Relaxed structures: Fm-3m BaS(100) on P41212 SiO2(001)

5 cells of BaS(100) on 4 of SiO2(001), with [031] along [100]; the film is strained by −1.9% and −1.9% in the plane and +0.9% along its normal. The learned potential PET-MAD placed the film on the substrate, for up to three pairs of terminations. DFT then relaxed up to 6 Å on each side of the interface, with the rest of the substrate held and the rest of the film rigid, and the same atoms of each slab alone.

The strained slab of Fm-3m BaS(100) alone (30 Ba and 30 S atoms), relaxed in r2SCAN+rVV10:
60
Lattice="9.9073 0 0 0 9.9073 0 0 0 30.24" pbc="T T F"
S 7.171 0.804 7.128
Ba 0.235 1.793 7.111
S 3.208 2.786 7.128
Ba 6.18 3.775 7.111
S 9.152 4.767 7.128
Ba 2.217 5.756 7.111
S 5.189 6.749 7.128
Ba 8.161 7.738 7.111
S 1.226 8.73 7.128
Ba 4.198 9.719 7.111
Ba 7.167 0.806 10.28
S 0.231 1.798 10.272
Ba 3.204 2.787 10.28
S 6.175 3.78 10.272
Ba 9.148 4.768 10.28
S 2.212 5.761 10.272
Ba 5.185 6.75 10.28
S 8.156 7.742 10.272
Ba 1.222 8.731 10.28
S 4.194 9.724 10.272
S 7.166 0.805 13.507
Ba 0.231 1.796 13.507
S 3.203 2.786 13.507
Ba 6.175 3.777 13.507
S 9.147 4.768 13.507
Ba 2.212 5.758 13.507
S 5.184 6.749 13.507
Ba 8.157 7.74 13.507
S 1.222 8.731 13.507
Ba 4.194 9.721 13.507
Ba 7.166 0.805 16.731
S 0.231 1.796 16.731
Ba 3.203 2.786 16.731
S 6.175 3.777 16.731
Ba 9.147 4.768 16.731
S 2.212 5.758 16.731
Ba 5.184 6.749 16.731
S 8.157 7.74 16.731
Ba 1.222 8.731 16.731
S 4.194 9.721 16.731
S 7.169 0.803 19.967
Ba 0.235 1.795 19.958
S 3.206 2.784 19.967
Ba 6.179 3.776 19.958
S 9.15 4.766 19.967
Ba 2.216 5.758 19.958
S 5.188 6.747 19.967
Ba 8.161 7.739 19.958
S 1.225 8.729 19.967
Ba 4.198 9.721 19.958
Ba 7.17 0.811 23.129
S 0.236 1.8 23.114
Ba 3.207 2.793 23.129
S 6.18 3.782 23.114
Ba 9.152 4.774 23.129
S 2.217 5.763 23.114
Ba 5.189 6.756 23.129
S 8.162 7.745 23.114
Ba 1.226 8.737 23.129
S 4.199 9.726 23.114

The interface (30 Ba, 88 O, 30 S and 44 Si atoms), relaxed in r2SCAN+rVV10:
192
Lattice="9.9073 0 0 0 9.9073 0 0 0 50.4" pbc="T T F"
O 4.165 1.311 6.728
O 9.119 1.311 6.728
O 4.165 6.264 6.728
O 9.119 6.264 6.728
Si 0.475 0.944 7.473
Si 5.429 0.944 7.473
Si 0.475 5.897 7.473
Si 5.429 5.897 7.473
O 1.103 4.433 7.64
O 6.056 4.433 7.64
O 1.103 9.386 7.64
O 6.056 9.386 7.64
O 1.343 1.916 8.409
O 6.297 1.916 8.409
O 1.343 6.87 8.409
O 6.297 6.87 8.409
Si 1.529 3.457 8.859
Si 6.483 3.457 8.859
Si 1.529 8.41 8.859
Si 6.483 8.41 8.859
O 3.064 3.669 9.296
O 8.017 3.669 9.296
O 3.064 8.622 9.296
O 8.017 8.622 9.296
O 0.587 3.775 10.138
O 5.54 3.775 10.138
O 0.587 8.728 10.138
O 5.54 8.728 10.138
Si 4 3.99 10.571
Si 8.954 3.99 10.571
Si 4 8.944 10.571
Si 8.954 8.944 10.571
O 3.791 0.576 11.009
O 8.744 0.576 11.009
O 3.791 5.53 11.009
O 8.744 5.53 11.009
O 3.651 3.046 11.829
O 8.605 3.046 11.829
O 3.651 7.999 11.829
O 8.605 7.999 11.829
Si 3.441 1.513 12.279
Si 8.395 1.513 12.279
Si 3.441 6.466 12.279
Si 8.395 6.466 12.279
O 1.908 1.303 12.729
O 6.862 1.303 12.729
O 1.908 6.256 12.729
O 6.862 6.256 12.729
O 4.385 1.174 13.543
O 9.338 1.174 13.543
O 4.385 6.128 13.543
O 9.338 6.128 13.543
Si 0.964 0.964 13.993
Si 5.918 0.964 13.993
Si 0.964 5.918 13.993
Si 5.918 5.918 13.993
O 1.174 4.385 14.442
O 6.128 4.385 14.442
O 1.174 9.338 14.442
O 6.128 9.338 14.442
O 1.303 1.908 15.257
O 6.256 1.908 15.257
O 1.303 6.862 15.257
O 6.256 6.862 15.257
Si 1.513 3.441 15.706
Si 6.466 3.441 15.706
Si 1.513 8.395 15.706
Si 6.466 8.395 15.706
O 3.046 3.651 16.156
O 7.999 3.651 16.156
O 3.046 8.605 16.156
O 7.999 8.605 16.156
O 0.569 3.779 16.97
O 5.523 3.779 16.97
O 0.569 8.733 16.97
O 5.523 8.733 16.97
Si 3.989 3.989 17.42
Si 8.943 3.989 17.42
Si 3.989 8.943 17.42
Si 8.943 8.943 17.42
O 3.779 0.569 17.87
O 8.733 0.569 17.87
O 3.779 5.523 17.87
O 8.733 5.523 17.87
O 3.651 3.046 18.684
O 8.605 3.046 18.684
O 3.651 7.999 18.684
O 8.605 7.999 18.684
Si 3.441 1.513 19.134
Si 8.395 1.513 19.134
Si 3.441 6.466 19.134
Si 8.395 6.466 19.134
O 1.874 6.248 19.463
O 6.837 6.235 19.505
O 1.918 1.331 19.608
O 6.898 1.267 19.7
O 9.371 1.16 20.388
O 4.406 1.257 20.417
O 4.358 6.076 20.396
O 9.307 6.107 20.4
Si 0.957 5.846 20.72
Si 5.918 5.894 20.784
Si 0.988 0.965 20.873
Si 5.911 1.039 20.972
O 1.141 4.286 21.089
O 6.192 4.391 21.299
O 1.298 9.342 21.286
O 5.968 9.443 21.552
O 1.37 6.748 21.973
O 6.272 6.858 22
O 1.273 1.922 22.169
O 6.314 2.016 22.218
Si 1.487 3.509 22.463
Si 1.611 8.269 22.451
Si 6.4 8.329 22.634
Si 6.462 3.569 22.665
O 3.01 3.825 22.888
O 3.145 8.336 22.914
O 7.957 8.576 22.965
O 7.915 3.875 23.315
O 0.525 4.003 23.668
O 0.572 8.528 23.666
O 9.002 6.28 23.771
O 5.428 3.955 23.853
Si 9.001 7.897 24.019
O 5.473 8.252 23.968
Si 3.882 4.396 24.143
O 3.827 6.029 24.143
Si 9.042 4.707 24.164
Si 3.945 7.685 24.193
O 3.295 8.171 25.544
O 8.681 8.422 25.466
Ba 9.612 0.94 25.82
S 3.262 3.487 25.933
S 8.984 4.494 26.251
Ba 2.213 6.335 26.993
Ba 6.096 3.834 27.316
Ba 4.141 9.686 27.353
S 7.045 0.906 27.534
Ba 8.022 7.801 27.723
S 5.178 6.715 27.77
S 1.079 9.121 27.828
S 6.087 3.832 30.604
S 2.068 5.804 30.581
Ba 7.162 0.886 30.681
S 4.151 9.847 30.716
Ba 3.089 2.858 30.843
Ba 5.047 6.815 30.786
Ba 1.154 8.861 30.797
Ba 9.072 4.798 30.887
S 8.083 7.755 30.873
S 0.18 1.939 30.956
S 7.087 0.878 34.004
Ba 0.152 1.869 34.004
S 3.124 2.86 34.004
Ba 6.096 3.85 34.004
S 9.069 4.841 34.004
Ba 2.134 5.832 34.004
S 5.106 6.823 34.004
Ba 8.078 7.813 34.004
S 1.143 8.804 34.004
Ba 4.115 9.795 34.004
Ba 7.087 0.878 37.227
S 0.152 1.869 37.227
Ba 3.124 2.86 37.227
S 6.096 3.85 37.227
Ba 9.069 4.841 37.227
S 2.134 5.832 37.227
Ba 5.106 6.823 37.227
S 8.078 7.813 37.227
Ba 1.143 8.804 37.227
S 4.115 9.795 37.227
S 7.09 0.876 40.464
Ba 0.156 1.868 40.455
S 3.127 2.858 40.464
Ba 6.1 3.85 40.455
S 9.072 4.839 40.464
Ba 2.138 5.831 40.455
S 5.109 6.821 40.464
Ba 8.082 7.813 40.455
S 1.146 8.802 40.464
Ba 4.119 9.794 40.455
Ba 7.091 0.885 43.626
S 0.157 1.874 43.61
Ba 3.128 2.866 43.626
S 6.102 3.855 43.61
Ba 9.073 4.848 43.626
S 2.139 5.837 43.61
Ba 5.11 6.829 43.626
S 8.083 7.818 43.61
Ba 1.147 8.811 43.626
S 4.12 9.8 43.61
